Relaxed structures from a DFT study of CCCCC adsorbed on Ru(10-15)

They can include metastable forms and reference structures, such as a clean host or a free molecule. Learned potentials proposed many of the starting structures, and made any amorphous part.

A slab (C5Ru80), relaxed in rev-vdW-DF2 with the first 40 atoms held:
85
Lattice="12.5651 0 0 -1.1695 10.7792 0 0 0 22.5" pbc="T T F"
Ru 6.883 0.747 6
Ru 6.591 3.442 6
Ru 6.299 6.136 6
Ru 6.006 8.831 6
Ru 0.308 0.034 6.134
Ru 0.016 2.728 6.134
Ru -0.276 5.423 6.134
Ru -0.569 8.118 6.134
Ru 4.544 1.856 6.804
Ru 4.252 4.551 6.804
Ru 3.96 7.246 6.804
Ru 3.667 9.941 6.804
Ru 10.535 1.143 6.937
Ru 10.242 3.838 6.937
Ru 9.95 6.533 6.937
Ru 9.657 9.227 6.937
Ru 2.498 0.271 7.607
Ru 2.205 2.966 7.607
Ru 1.913 5.661 7.607
Ru 1.621 8.355 7.607
Ru 8.196 2.252 7.741
Ru 7.903 4.947 7.741
Ru 7.611 7.642 7.741
Ru 7.318 10.337 7.741
Ru 0.159 1.381 8.411
Ru -0.134 4.075 8.411
Ru -0.426 6.77 8.411
Ru -0.718 9.465 8.411
Ru 6.149 0.667 8.544
Ru 5.857 3.362 8.544
Ru 5.564 6.057 8.544
Ru 5.272 8.752 8.544
Ru 10.385 2.49 9.214
Ru 10.092 5.185 9.214
Ru 9.8 7.88 9.214
Ru 9.508 10.574 9.214
Ru 3.81 1.777 9.348
Ru 3.518 4.471 9.348
Ru 3.225 7.166 9.348
Ru 2.933 9.861 9.348
Ru 8.323 0.903 10
Ru 8.041 3.599 10.009
Ru 7.773 6.297 10.031
Ru 7.454 8.989 10.008
Ru 1.772 0.184 10.125
Ru 1.477 2.894 10.121
Ru 1.169 5.589 10.125
Ru 0.88 8.266 10.124
Ru 6 2.006 10.812
Ru 5.703 4.719 10.805
Ru 5.414 7.397 10.8
Ru 5.116 10.107 10.815
Ru 12.016 1.303 10.917
Ru 11.693 3.996 10.926
Ru 11.107 9.384 10.927
Ru 11.368 6.687 10.98
Ru 3.931 0.415 11.638
Ru 3.638 3.128 11.64
Ru 3.32 5.804 11.64
Ru 3.034 8.521 11.648
Ru 9.623 2.409 11.715
Ru 8.745 10.49 11.713
Ru 9.299 5.071 11.815
Ru 8.998 7.823 11.817
Ru 1.645 1.543 12.334
Ru 1.279 4.274 12.351
Ru 0.982 6.923 12.353
Ru 0.702 9.573 12.353
Ru 7.199 3.531 12.494
Ru 6.935 6.209 12.49
Ru 6.616 8.874 12.493
Ru 7.553 0.82 12.609
Ru 12.247 0.004 13.07
Ru 11.962 2.624 13.069
Ru 11.53 5.299 13.129
Ru 11.227 8.078 13.13
Ru 5.283 1.929 13.236
Ru 4.987 4.637 13.238
Ru 4.684 7.321 13.225
Ru 4.413 10.028 13.246
C 10.034 3.702 13.447
C 9.426 9.318 13.448
C 9.419 1.024 13.697
C 10.034 2.351 13.822
C 9.134 10.637 13.82

A slab (C5Ru80), relaxed in rev-vdW-DF2 with the first 40 atoms held:
85
Lattice="12.5651 0 0 -1.1695 10.7792 0 0 0 22.5" pbc="T T F"
Ru 6.883 0.747 6
Ru 6.591 3.442 6
Ru 6.299 6.136 6
Ru 6.006 8.831 6
Ru 0.308 0.034 6.134
Ru 0.016 2.728 6.134
Ru -0.276 5.423 6.134
Ru -0.569 8.118 6.134
Ru 4.544 1.856 6.804
Ru 4.252 4.551 6.804
Ru 3.96 7.246 6.804
Ru 3.667 9.941 6.804
Ru 10.535 1.143 6.937
Ru 10.242 3.838 6.937
Ru 9.95 6.533 6.937
Ru 9.657 9.227 6.937
Ru 2.498 0.271 7.607
Ru 2.205 2.966 7.607
Ru 1.913 5.661 7.607
Ru 1.621 8.355 7.607
Ru 8.196 2.252 7.741
Ru 7.903 4.947 7.741
Ru 7.611 7.642 7.741
Ru 7.318 10.337 7.741
Ru 0.159 1.381 8.411
Ru -0.134 4.075 8.411
Ru -0.426 6.77 8.411
Ru -0.718 9.465 8.411
Ru 6.149 0.667 8.544
Ru 5.857 3.362 8.544
Ru 5.564 6.057 8.544
Ru 5.272 8.752 8.544
Ru 10.385 2.49 9.214
Ru 10.092 5.185 9.214
Ru 9.8 7.88 9.214
Ru 9.508 10.574 9.214
Ru 3.81 1.777 9.348
Ru 3.518 4.471 9.348
Ru 3.225 7.166 9.348
Ru 2.933 9.861 9.348
Ru 8.318 0.893 10.005
Ru 8.062 3.6 10.018
Ru 7.768 6.297 10.018
Ru 7.438 8.998 10.004
Ru 1.772 0.19 10.128
Ru 1.475 2.893 10.114
Ru 1.183 5.579 10.099
Ru 0.893 8.272 10.118
Ru 5.989 2.021 10.792
Ru 5.71 4.71 10.791
Ru 5.408 7.397 10.793
Ru 5.129 10.099 10.82
Ru 11.979 1.297 10.953
Ru 11.688 3.98 10.961
Ru 11.391 6.703 10.961
Ru 11.101 9.386 10.954
Ru 3.918 0.432 11.634
Ru 3.631 3.116 11.632
Ru 3.345 5.816 11.621
Ru 3.042 8.509 11.631
Ru 9.642 2.445 11.744
Ru 9.329 5.102 11.744
Ru 9.064 7.764 11.744
Ru 8.797 10.497 11.726
Ru 1.622 1.563 12.329
Ru 1.352 4.276 12.313
Ru 1.065 6.889 12.314
Ru 0.748 9.598 12.332
Ru 7.234 3.539 12.475
Ru 6.944 6.183 12.477
Ru 7.442 0.899 12.637
Ru 6.583 8.804 12.64
Ru 11.948 2.667 13.142
Ru 11.654 5.353 13.099
Ru 11.367 8.044 13.141
Ru 5.261 1.958 13.24
Ru 4.993 4.63 13.224
Ru 4.68 7.302 13.238
Ru 4.332 10.015 13.246
Ru 11.014 10.738 13.175
C 9.337 0.918 13.538
C 8.438 9.191 13.539
C 7.638 10.372 13.614
C 10.675 1.304 13.691
C 9.827 9.098 13.69

A slab (C5Ru80), relaxed in rev-vdW-DF2 with the first 40 atoms held:
85
Lattice="12.5651 0 0 -1.1695 10.7792 0 0 0 22.5" pbc="T T F"
Ru 6.883 0.747 6
Ru 6.591 3.442 6
Ru 6.299 6.136 6
Ru 6.006 8.831 6
Ru 0.308 0.034 6.134
Ru 0.016 2.728 6.134
Ru -0.276 5.423 6.134
Ru -0.569 8.118 6.134
Ru 4.544 1.856 6.804
Ru 4.252 4.551 6.804
Ru 3.96 7.246 6.804
Ru 3.667 9.941 6.804
Ru 10.535 1.143 6.937
Ru 10.242 3.838 6.937
Ru 9.95 6.533 6.937
Ru 9.657 9.227 6.937
Ru 2.498 0.271 7.607
Ru 2.205 2.966 7.607
Ru 1.913 5.661 7.607
Ru 1.621 8.355 7.607
Ru 8.196 2.252 7.741
Ru 7.903 4.947 7.741
Ru 7.611 7.642 7.741
Ru 7.318 10.337 7.741
Ru 0.159 1.381 8.411
Ru -0.134 4.075 8.411
Ru -0.426 6.77 8.411
Ru -0.718 9.465 8.411
Ru 6.149 0.667 8.544
Ru 5.857 3.362 8.544
Ru 5.564 6.057 8.544
Ru 5.272 8.752 8.544
Ru 10.385 2.49 9.214
Ru 10.092 5.185 9.214
Ru 9.8 7.88 9.214
Ru 9.508 10.574 9.214
Ru 3.81 1.777 9.348
Ru 3.518 4.471 9.348
Ru 3.225 7.166 9.348
Ru 2.933 9.861 9.348
Ru 8.36 0.917 9.998
Ru 8.053 3.6 10.008
Ru 7.754 6.3 10.007
Ru 7.451 8.974 10.015
Ru 1.772 0.189 10.129
Ru 1.466 2.882 10.115
Ru 1.193 5.576 10.109
Ru 0.887 8.278 10.125
Ru 5.982 2.043 10.795
Ru 5.708 4.707 10.8
Ru 5.394 7.393 10.771
Ru 5.115 10.093 10.778
Ru 11.673 4.002 10.939
Ru 11.403 6.695 10.94
Ru 11.107 9.398 10.94
Ru 11.977 1.296 10.952
Ru 3.617 3.128 11.632
Ru 3.029 8.511 11.637
Ru 3.93 0.432 11.654
Ru 9.636 2.435 11.721
Ru 9.331 5.101 11.734
Ru 3.365 5.813 11.658
Ru 8.728 10.493 11.731
Ru 9.059 7.776 11.792
Ru 1.591 1.537 12.337
Ru 1.261 4.237 12.331
Ru 1.067 6.88 12.323
Ru 0.7 9.62 12.351
Ru 7.561 0.865 12.461
Ru 7.276 3.567 12.465
Ru 6.95 6.228 12.467
Ru 6.654 8.908 12.535
Ru 12.105 0.004 13.143
Ru 11.902 2.671 13.092
Ru 11.609 5.363 13.09
Ru 11.369 8.007 13.113
Ru 5.031 4.639 13.234
Ru 4.721 7.331 13.223
Ru 5.307 1.966 13.296
Ru 4.423 10.036 13.272
C 9.681 8.951 13.435
C 9.007 10.075 13.889
C 7.583 10.178 13.967
C 6.539 0.793 14.43
C 7.706 0.139 14.474

A slab (C5Ru80), relaxed in rev-vdW-DF2 with the first 40 atoms held:
85
Lattice="12.5651 0 0 -1.1695 10.7792 0 0 0 22.5" pbc="T T F"
Ru 6.883 0.747 6
Ru 6.591 3.442 6
Ru 6.299 6.136 6
Ru 6.006 8.831 6
Ru 0.308 0.034 6.134
Ru 0.016 2.728 6.134
Ru -0.276 5.423 6.134
Ru -0.569 8.118 6.134
Ru 4.544 1.856 6.804
Ru 4.252 4.551 6.804
Ru 3.96 7.246 6.804
Ru 3.667 9.941 6.804
Ru 10.535 1.143 6.937
Ru 10.242 3.838 6.937
Ru 9.95 6.533 6.937
Ru 9.657 9.227 6.937
Ru 2.498 0.271 7.607
Ru 2.205 2.966 7.607
Ru 1.913 5.661 7.607
Ru 1.621 8.355 7.607
Ru 8.196 2.252 7.741
Ru 7.903 4.947 7.741
Ru 7.611 7.642 7.741
Ru 7.318 10.337 7.741
Ru 0.159 1.381 8.411
Ru -0.134 4.075 8.411
Ru -0.426 6.77 8.411
Ru -0.718 9.465 8.411
Ru 6.149 0.667 8.544
Ru 5.857 3.362 8.544
Ru 5.564 6.057 8.544
Ru 5.272 8.752 8.544
Ru 10.385 2.49 9.214
Ru 10.092 5.185 9.214
Ru 9.8 7.88 9.214
Ru 9.508 10.574 9.214
Ru 3.81 1.777 9.348
Ru 3.518 4.471 9.348
Ru 3.225 7.166 9.348
Ru 2.933 9.861 9.348
Ru 8.349 0.905 10.007
Ru 8.055 3.592 10.007
Ru 7.761 6.304 10.007
Ru 7.473 8.99 10.007
Ru 1.775 0.195 10.129
Ru 1.455 2.887 10.118
Ru 1.163 5.577 10.118
Ru 0.899 8.274 10.129
Ru 5.721 4.711 10.733
Ru 5.979 2.015 10.828
Ru 5.394 7.401 10.829
Ru 5.123 10.099 10.804
Ru 11.964 1.299 10.926
Ru 11.673 3.99 10.922
Ru 11.382 6.689 10.923
Ru 11.087 9.385 10.931
Ru 3.688 3.118 11.602
Ru 3.394 5.829 11.603
Ru 3.934 0.421 11.66
Ru 9.041 7.809 11.744
Ru 3.057 8.516 11.661
Ru 8.749 10.486 11.743
Ru 9.615 2.394 11.76
Ru 9.302 5.104 11.755
Ru 0.693 9.619 12.331
Ru 1.564 1.483 12.413
Ru 0.965 6.971 12.414
Ru 7.565 0.829 12.483
Ru 7.302 3.468 12.466
Ru 1.241 4.224 12.489
Ru 7.002 6.261 12.464
Ru 6.694 8.902 12.48
Ru 11.774 2.638 13.083
Ru 11.466 5.338 13.075
Ru 11.304 8.043 13.074
Ru 11.012 10.739 13.074
Ru 4.46 10.026 13.234
Ru 5.277 1.923 13.335
Ru 5.225 4.661 13.287
Ru 4.687 7.34 13.333
C 2.559 2.929 13.366
C 2.246 5.771 13.365
C 3.712 3.209 14.158
C 3.432 5.749 14.158
C 3.906 4.516 14.686

A slab (C5Ru80), relaxed in rev-vdW-DF2 with the first 40 atoms held:
85
Lattice="12.5651 0 0 -1.1695 10.7792 0 0 0 22.5" pbc="T T F"
Ru 6.883 0.747 6
Ru 6.591 3.442 6
Ru 6.299 6.136 6
Ru 6.006 8.831 6
Ru 0.308 0.034 6.134
Ru 0.016 2.728 6.134
Ru -0.276 5.423 6.134
Ru -0.569 8.118 6.134
Ru 4.544 1.856 6.804
Ru 4.252 4.551 6.804
Ru 3.96 7.246 6.804
Ru 3.667 9.941 6.804
Ru 10.535 1.143 6.937
Ru 10.242 3.838 6.937
Ru 9.95 6.533 6.937
Ru 9.657 9.227 6.937
Ru 2.498 0.271 7.607
Ru 2.205 2.966 7.607
Ru 1.913 5.661 7.607
Ru 1.621 8.355 7.607
Ru 8.196 2.252 7.741
Ru 7.903 4.947 7.741
Ru 7.611 7.642 7.741
Ru 7.318 10.337 7.741
Ru 0.159 1.381 8.411
Ru -0.134 4.075 8.411
Ru -0.426 6.77 8.411
Ru -0.718 9.465 8.411
Ru 6.149 0.667 8.544
Ru 5.857 3.362 8.544
Ru 5.564 6.057 8.544
Ru 5.272 8.752 8.544
Ru 10.385 2.49 9.214
Ru 10.092 5.185 9.214
Ru 9.8 7.88 9.214
Ru 9.508 10.574 9.214
Ru 3.81 1.777 9.348
Ru 3.518 4.471 9.348
Ru 3.225 7.166 9.348
Ru 2.933 9.861 9.348
Ru 8.341 0.907 10.015
Ru 8.053 3.604 10.028
Ru 7.749 6.281 10.015
Ru 7.453 9 10.021
Ru 1.762 0.186 10.116
Ru 1.484 2.88 10.117
Ru 1.182 5.58 10.124
Ru 0.886 8.272 10.122
Ru 6.006 2.016 10.803
Ru 5.699 4.698 10.778
Ru 5.422 7.42 10.812
Ru 5.107 10.11 10.782
Ru 11.977 1.312 10.949
Ru 11.698 3.991 10.928
Ru 11.396 6.708 10.945
Ru 11.084 9.384 10.958
Ru 3.925 0.415 11.644
Ru 3.636 3.125 11.642
Ru 3.329 5.814 11.639
Ru 3.051 8.53 11.626
Ru 9.029 7.796 11.719
Ru 8.76 10.524 11.727
Ru 9.622 2.395 11.822
Ru 9.314 5.089 11.806
Ru 1.63 1.515 12.327
Ru 1.323 4.205 12.329
Ru 0.696 9.628 12.34
Ru 0.995 6.939 12.351
Ru 7.534 0.799 12.479
Ru 7.207 3.52 12.493
Ru 6.896 6.245 12.566
Ru 6.706 8.909 12.605
Ru 11.913 2.634 13.125
Ru 11.659 5.347 13.105
Ru 11.265 8.067 13.126
Ru 11.047 10.768 13.095
Ru 5.294 1.932 13.23
Ru 4.989 4.642 13.232
Ru 4.643 7.325 13.239
Ru 4.439 10.02 13.234
C 10.128 3.539 13.493
C 7.998 7.701 13.582
C 9.634 4.743 13.927
C 9.888 6.098 13.92
C 9.349 7.396 13.867

A slab (C5Ru80), relaxed in rev-vdW-DF2 with the first 40 atoms held:
85
Lattice="12.5651 0 0 -1.1695 10.7792 0 0 0 22.5" pbc="T T F"
Ru 6.883 0.747 6
Ru 6.591 3.442 6
Ru 6.299 6.136 6
Ru 6.006 8.831 6
Ru 0.308 0.034 6.134
Ru 0.016 2.728 6.134
Ru -0.276 5.423 6.134
Ru -0.569 8.118 6.134
Ru 4.544 1.856 6.804
Ru 4.252 4.551 6.804
Ru 3.96 7.246 6.804
Ru 3.667 9.941 6.804
Ru 10.535 1.143 6.937
Ru 10.242 3.838 6.937
Ru 9.95 6.533 6.937
Ru 9.657 9.227 6.937
Ru 2.498 0.271 7.607
Ru 2.205 2.966 7.607
Ru 1.913 5.661 7.607
Ru 1.621 8.355 7.607
Ru 8.196 2.252 7.741
Ru 7.903 4.947 7.741
Ru 7.611 7.642 7.741
Ru 7.318 10.337 7.741
Ru 0.159 1.381 8.411
Ru -0.134 4.075 8.411
Ru -0.426 6.77 8.411
Ru -0.718 9.465 8.411
Ru 6.149 0.667 8.544
Ru 5.857 3.362 8.544
Ru 5.564 6.057 8.544
Ru 5.272 8.752 8.544
Ru 10.385 2.49 9.214
Ru 10.092 5.185 9.214
Ru 9.8 7.88 9.214
Ru 9.508 10.574 9.214
Ru 3.81 1.777 9.348
Ru 3.518 4.471 9.348
Ru 3.225 7.166 9.348
Ru 2.933 9.861 9.348
Ru 8.318 0.886 10
Ru 8.023 3.606 10.002
Ru 7.775 6.284 10.038
Ru 7.456 8.98 10.008
Ru 1.766 0.19 10.129
Ru 1.475 2.893 10.119
Ru 1.171 5.582 10.121
Ru 0.886 8.272 10.118
Ru 6.006 2.012 10.82
Ru 5.708 4.714 10.803
Ru 5.408 7.398 10.801
Ru 5.109 10.096 10.812
Ru 12.008 1.324 10.928
Ru 11.702 4.012 10.946
Ru 11.108 9.389 10.925
Ru 11.36 6.699 10.976
Ru 3.923 0.417 11.642
Ru 3.643 3.127 11.639
Ru 3.329 5.809 11.636
Ru 3.035 8.519 11.648
Ru 9.616 2.354 11.654
Ru 8.743 10.467 11.719
Ru 9.352 5.067 11.842
Ru 8.998 7.807 11.823
Ru 1.305 4.247 12.349
Ru 0.985 6.922 12.343
Ru 0.713 9.581 12.348
Ru 1.619 1.579 12.353
Ru 6.92 6.228 12.498
Ru 6.619 8.863 12.492
Ru 7.542 0.786 12.601
Ru 7.218 3.492 12.597
Ru 12.246 0.011 13.072
Ru 11.888 2.655 13.084
Ru 11.641 5.378 13.121
Ru 11.223 8.09 13.136
Ru 5.277 1.92 13.241
Ru 5.001 4.631 13.245
Ru 4.683 7.314 13.23
Ru 4.406 10.017 13.246
C 9.136 3.521 13.286
C 9.441 9.308 13.456
C 9.395 0.974 13.674
C 9.911 2.376 13.743
C 9.134 10.624 13.827
